Relaxed structures: Pmmn RuB2(110) on Fddd InOF(100)

4 cells of RuB2(110) on 2 of InOF(100), with [1-1-1] along [01-1]; the film is strained by +0.1% and −2.8% in the plane and +0.9% along its normal. The learned potential PET-MAD placed the film on the substrate, for up to three pairs of terminations. DFT then relaxed up to 6 Å on each side of the interface, with the rest of the substrate held and the rest of the film rigid, and the same atoms of each slab alone.

The interface (80 B, 44 F, 44 In, 44 O and 40 Ru atoms), relaxed in r2SCAN+rVV10:
252
Lattice="6.6107 0 0 -2.5734 12.9685 0 0 0 44.8" pbc="T T F"
F 1.167 0.88 6.505
F -0.12 7.365 6.505
In 1.622 1.986 8.047
O 3.797 2.24 8.031
In 0.335 8.47 8.047
O 2.511 8.724 8.031
O 1.707 4.08 8.142
O 0.42 10.565 8.142
In 3.78 4.215 8.503
In 2.494 10.7 8.503
F -0.969 5.085 8.631
F -2.255 11.57 8.631
F -0.238 1.673 9.059
F -1.525 8.157 9.059
In 0.893 5.169 9.741
In -0.394 11.653 9.741
O 2.239 0.848 9.794
In 4.409 1.276 9.78
O 0.952 7.332 9.794
In 3.122 7.76 9.78
O 3.117 5.634 9.891
O 1.83 12.118 9.891
F 4.416 3.374 10.55
F 3.129 9.858 10.55
F 1.043 3.311 10.801
F -0.244 9.795 10.801
In 1.074 1.32 11.54
In -0.213 7.805 11.54
O 5.526 0.945 11.585
O -0.235 5.61 11.552
O 4.239 7.429 11.585
O -1.522 12.094 11.552
In 4.233 5.269 11.686
In 2.947 11.753 11.686
F 2.996 1.722 12.402
F 1.709 8.207 12.402
F 2.338 4.923 12.528
F 1.051 11.408 12.528
In 4.902 1.944 13.344
O 0.436 2.356 13.344
O 4.888 4.129 13.344
In 0.422 4.54 13.344
In 3.615 8.429 13.344
O -0.85 8.84 13.344
O 3.601 10.613 13.344
In -0.865 11.024 13.344
F 1.653 0 14.225
F 4.958 0 14.225
F 0.366 6.484 14.225
F 3.671 6.484 14.225
In 1.597 1.944 15.105
O 3.742 2.356 15.105
O 1.582 4.129 15.105
In 3.727 4.54 15.105
In 0.31 8.429 15.105
O 2.455 8.84 15.105
O 0.296 10.613 15.105
In 2.441 11.024 15.105
F -0.322 1.621 15.986
F -0.965 4.863 15.986
F -1.608 8.105 15.986
F -2.252 11.348 15.986
O 2.226 0.886 16.867
In 4.371 1.298 16.867
In 0.953 5.187 16.867
O 3.098 5.598 16.867
O 0.939 7.371 16.867
In 3.084 7.782 16.867
In -0.334 11.671 16.867
O 1.812 12.082 16.867
F 1.009 3.242 17.747
F 4.315 3.242 17.747
F -0.277 9.726 17.747
F 3.028 9.726 17.747
O 5.531 0.886 18.628
In 1.065 1.298 18.628
In 4.259 5.187 18.628
O -0.207 5.598 18.628
O 4.244 7.371 18.628
In -0.221 7.782 18.628
In 2.972 11.671 18.628
O -1.494 12.082 18.628
F 2.984 1.621 19.509
F 2.34 4.863 19.509
F 1.697 8.105 19.509
F 1.054 11.348 19.509
In 4.902 1.944 20.389
O 0.436 2.356 20.389
O 4.888 4.129 20.389
In 0.422 4.54 20.389
In 3.615 8.429 20.389
O -0.85 8.84 20.389
O 3.601 10.613 20.389
In -0.865 11.024 20.389
F 5.153 0.047 21.321
F 3.809 6.506 21.277
F 0.277 6.435 21.424
F -0.987 12.876 21.537
O 3.669 2.354 22.09
In 3.714 4.578 22.149
O 2.434 8.805 22.145
O 0.221 10.562 22.136
In 2.378 10.992 22.09
In 1.565 2.008 22.168
O 1.575 4.216 22.191
In 0.265 8.418 22.154
F -0.382 2.205 22.921
F 5.526 4.894 23.33
F -1.619 8.223 23.259
F 4.21 11.261 23.443
O 1.717 12.122 23.705
In 4.442 1.277 23.755
In -0.352 11.829 23.761
In 0.895 5.339 23.929
O 3.099 5.771 23.91
O 2.145 0.958 23.998
O 0.817 7.465 24.013
In 3.021 7.93 24.041
F 4 3.119 24.688
F 2.192 9.762 24.666
F -0.529 10.148 24.942
F 1.275 3.595 24.955
O 5.81 0.716 25.137
In 3.123 11.562 25.451
In 4.104 4.974 25.598
In 0.981 1.584 25.67
In -0.275 8.167 25.683
O -0.434 5.688 25.92
O 4.104 8.249 25.897
F 2.052 6.416 26.138
F 1.097 12.174 26.232
O -1.53 12.386 26.375
B 3.783 8.575 27.251
B -0.454 5.481 27.353
B 2.264 6.219 27.548
B 1.406 11.965 27.636
B -2.224 12.654 27.587
B 1.817 2.17 27.816
B 4.579 2.937 27.829
B -0.05 9.413 27.874
Ru 3.228 10.789 28.146
Ru -0.221 1.794 28.221
Ru 1.286 4.339 28.214
Ru 4.056 5.019 28.193
Ru 1.761 8.298 28.206
Ru 3.583 1.163 28.29
Ru -0.984 7.568 28.256
Ru -0.602 11.473 28.315
B -0.741 3.949 28.491
B 3.538 7.148 28.496
B -1.668 9.604 28.471
B 1.22 10.405 28.53
B 2.771 12.843 28.472
B 3.032 3.182 28.612
B 0.76 6.372 28.572
B 1.52 0.633 28.697
B 0.588 1.308 30.132
B 3.389 2.041 30.148
B 4.934 4.543 30.095
B 1.092 5.274 30.075
B 2.61 7.789 30.054
B -1.234 8.519 30.093
B 0.306 11.003 30.128
B 3.101 11.773 30.051
Ru 2.345 0.172 30.633
Ru 5.168 0.818 30.633
Ru 0.05 3.43 30.616
Ru 4.352 6.651 30.567
Ru 0.564 7.29 30.639
Ru 2.052 9.905 30.61
Ru -1.76 10.522 30.635
Ru 2.874 4.071 30.661
B 1.835 2.206 31.107
B 4.636 2.96 31.084
B -0.455 5.451 31.086
B 2.324 6.199 31.077
B 3.835 8.673 31.087
B 0.012 9.422 31.083
B 1.565 11.924 31.086
B -2.274 12.662 31.08
B 6.013 0.371 32.569
B 2.193 1.112 32.565
B 3.717 3.613 32.569
B -0.103 4.354 32.565
B 1.421 6.855 32.569
B 4.212 7.596 32.565
B -0.875 10.097 32.569
B 1.916 10.838 32.565
Ru 5.475 2.506 33.043
Ru 3.179 5.748 33.043
Ru 0.883 8.99 33.043
Ru -1.413 12.232 33.043
Ru 1.675 3.127 33.068
Ru -0.621 6.369 33.068
Ru 3.693 9.611 33.068
Ru 1.397 12.854 33.068
B 0.639 1.279 33.546
B 3.432 2.022 33.542
B 4.954 4.521 33.546
B 1.136 5.264 33.542
B 2.658 7.763 33.546
B -1.16 8.506 33.542
B 0.361 11.005 33.546
B 3.155 11.748 33.542
B 1.009 0.195 35.016
B 2.531 2.692 35.021
B 5.324 3.437 35.016
B 0.235 5.934 35.021
B 3.028 6.679 35.016
B 4.55 9.176 35.021
B 0.732 9.921 35.016
B 2.254 12.418 35.021
Ru 4.292 1.59 35.451
Ru 0.499 2.213 35.489
Ru 1.996 4.832 35.451
Ru 4.814 5.455 35.489
Ru -0.3 8.074 35.451
Ru 2.518 8.697 35.489
Ru 4.015 11.316 35.451
Ru 0.222 11.94 35.489
B 6.064 0.362 35.999
B 2.253 1.102 35.994
B 3.768 3.604 35.999
B -0.043 4.344 35.994
B 1.472 6.846 35.999
B 4.272 7.586 35.994
B -0.824 10.089 35.999
B 1.976 10.828 35.994
B 1.301 1.763 37.602
B 4.12 2.479 37.603
B 5.615 5.005 37.602
B 1.824 5.721 37.603
B 3.32 8.247 37.602
B -0.472 8.963 37.603
B 1.023 11.489 37.602
B 3.842 12.205 37.603
Ru 3.063 0.637 37.889
Ru 5.884 1.264 37.908
Ru 0.767 3.88 37.889
Ru 3.588 4.506 37.908
Ru 5.082 7.122 37.889
Ru 1.292 7.748 37.908
Ru 2.785 10.364 37.889
Ru -1.004 10.99 37.908
B 1.088 0.185 38.324
B 2.572 2.716 38.326
B 5.403 3.427 38.324
B 0.276 5.958 38.326
B 3.107 6.669 38.324
B 4.591 9.2 38.326
B 0.811 9.911 38.324
B 2.295 12.442 38.326

The strained slab of Pmmn RuB2(110) alone (80 B and 40 Ru atoms), relaxed in r2SCAN+rVV10:
120
Lattice="6.6107 0 0 -2.5734 12.9685 0 0 0 24" pbc="T T F"
B 1.745 2.224 6.72
B 4.564 2.939 6.707
B -0.551 5.466 6.72
B 2.268 6.181 6.707
B 3.764 8.708 6.72
B -0.028 9.423 6.707
B 1.468 11.95 6.72
B -2.324 12.665 6.707
Ru 3.548 1.136 7.153
Ru -0.253 1.769 7.169
Ru 1.252 4.378 7.153
Ru 4.062 5.011 7.169
Ru -1.044 7.62 7.153
Ru 1.766 8.253 7.169
Ru 3.27 10.862 7.153
Ru -0.53 11.495 7.169
B 1.518 0.644 7.462
B 3.018 3.175 7.463
B 5.833 3.886 7.462
B 0.721 6.417 7.463
B 3.537 7.128 7.462
B -1.575 9.659 7.463
B 1.241 10.37 7.462
B 2.74 12.901 7.463
B 0.582 1.305 9.048
B 3.374 2.049 9.045
B 4.896 4.548 9.048
B 1.078 5.291 9.045
B 2.6 7.79 9.048
B -1.218 8.533 9.045
B 0.304 11.032 9.048
B 3.096 11.776 9.045
Ru 2.333 0.187 9.553
Ru 5.144 0.825 9.593
Ru 0.037 3.429 9.553
Ru 2.848 4.067 9.593
Ru 4.352 6.672 9.553
Ru 0.552 7.309 9.593
Ru 2.056 9.914 9.553
Ru -1.744 10.551 9.593
B 1.826 2.212 10.031
B 4.612 2.962 10.027
B -0.47 5.454 10.031
B 2.316 6.204 10.027
B 3.845 8.696 10.031
B 0.02 9.446 10.027
B 1.549 11.938 10.031
B -2.276 12.688 10.027
B 6.006 0.384 11.514
B 2.186 1.125 11.51
B 3.71 3.626 11.514
B -0.11 4.367 11.51
B 1.414 6.868 11.514
B 4.205 7.609 11.51
B -0.882 10.11 11.514
B 1.909 10.851 11.51
Ru 5.468 2.519 11.988
Ru 1.668 3.14 12.013
Ru 3.172 5.761 11.988
Ru -0.628 6.383 12.013
Ru 0.876 9.003 11.988
Ru 3.686 9.625 12.013
Ru -1.42 12.245 11.988
Ru 1.39 12.867 12.013
B 0.632 1.292 12.491
B 3.425 2.035 12.487
B 4.947 4.534 12.491
B 1.129 5.277 12.487
B 2.651 7.776 12.491
B -1.167 8.519 12.487
B 0.354 11.018 12.491
B 3.148 11.761 12.487
B 1.002 0.208 13.96
B 2.524 2.705 13.965
B 5.317 3.45 13.96
B 0.228 5.947 13.965
B 3.021 6.692 13.96
B 4.543 9.189 13.965
B 0.725 9.934 13.96
B 2.247 12.431 13.965
Ru 4.285 1.603 14.396
Ru 0.493 2.226 14.433
Ru 1.989 4.845 14.396
Ru 4.807 5.468 14.433
Ru -0.307 8.087 14.396
Ru 2.511 8.711 14.433
Ru 4.008 11.33 14.396
Ru 0.215 11.953 14.433
B 6.057 0.375 14.944
B 2.246 1.115 14.938
B 3.761 3.617 14.944
B -0.05 4.357 14.938
B 1.465 6.86 14.944
B 4.265 7.599 14.938
B -0.831 10.102 14.944
B 1.969 10.842 14.938
B 1.294 1.776 16.546
B 4.113 2.492 16.548
B 5.609 5.018 16.546
B 1.817 5.734 16.548
B 3.313 8.261 16.546
B -0.479 8.977 16.548
B 1.017 11.503 16.546
B 3.835 12.219 16.548
Ru 3.056 0.651 16.834
Ru 0.76 3.893 16.834
Ru 5.075 7.135 16.834
Ru 2.779 10.377 16.834
Ru 5.877 1.277 16.853
Ru 3.581 4.519 16.853
Ru 1.285 7.761 16.853
Ru -1.011 11.003 16.853
B 1.081 0.198 17.269
B 2.565 2.729 17.271
B 5.396 3.44 17.269
B 0.269 5.971 17.271
B 3.1 6.682 17.269
B 4.584 9.213 17.271
B 0.804 9.924 17.269
B 2.288 12.456 17.271
